Relaxed structures: Ag3Sn with Fe on 4 of 18 Ag sites and Ga on 1 of 6 Sn sites

The cell and atoms relaxed within their starting symmetry. The learned potential PET-MAD chose the sites of any additives.

The crystal (Ag14Fe4GaSn5), relaxed in r2SCAN:
24
Lattice="6.9262 0.092 -0.0109 3.2725 6.8245 -0.0079 0.5668 1.5479 9.013" pbc="T T T"
Ag 4.515 5.014 0.255
Ag 2.285 3.152 0.519
Sn 6.349 2.897 0.962
Ag 4.088 1.018 1.228
Ag 1.304 0.696 1.788
Sn 9.256 5.756 2.134
Ag 6.331 5.425 2.688
Ag 4.168 3.53 2.776
Ag 8.215 3.42 3.439
Ag 6.04 1.459 3.537
Sn 3.097 1.126 4.066
Fe 3.946 5.842 4.387
Fe 8.418 5.93 4.808
Ga 5.886 3.905 5.028
Fe 3.271 3.674 5.45
Ag 0.817 1.762 5.73
Fe 4.916 1.524 6.076
Ag 6.057 6.378 6.389
Sn 3.133 6.16 6.928
Ag 7.883 4.33 7.07
Ag 5.081 3.999 7.678
Sn 2.876 2.172 7.867
Ag 6.839 1.889 8.447
Ag 7.87 6.867 8.695
